Relaxed surfaces of CN3Ti4 (Pm-3m)

Miller indices refer to the conventional cell with roughly a = 4.3 Å. A slab's termination, or an adsorbate's site, needn't be the most stable one. Unless it was free, the lattice is the bulk crystal's, which may come from another functional.

A (100) slab (3 C, 9 N and 12 Ti atoms), relaxed in r2SCAN with the first 8 atoms held:
24
Lattice="4.254 0 0 0 4.254 0 0 0 25.335" pbc="T T F"
C 0 0 11.604
Ti 2.127 0 11.604
Ti 0 2.127 11.604
N 2.127 2.127 11.604
Ti 0 0 13.731
N 2.127 0 13.731
N 0 2.127 13.731
Ti 2.127 2.127 13.731
C 0 0 7.265
N 2.127 2.127 7.369
Ti 2.127 0 7.455
Ti 0 2.127 7.455
Ti 0 0 9.497
N 2.127 0 9.459
N 0 2.127 9.459
Ti 2.127 2.127 9.488
Ti 2.127 0 15.838
Ti 0 2.127 15.838
C 0 0 15.891
N 2.127 2.127 15.858
Ti 2.127 2.127 17.848
Ti 0 0 17.892
N 2.127 0 18.021
N 0 2.127 18.021
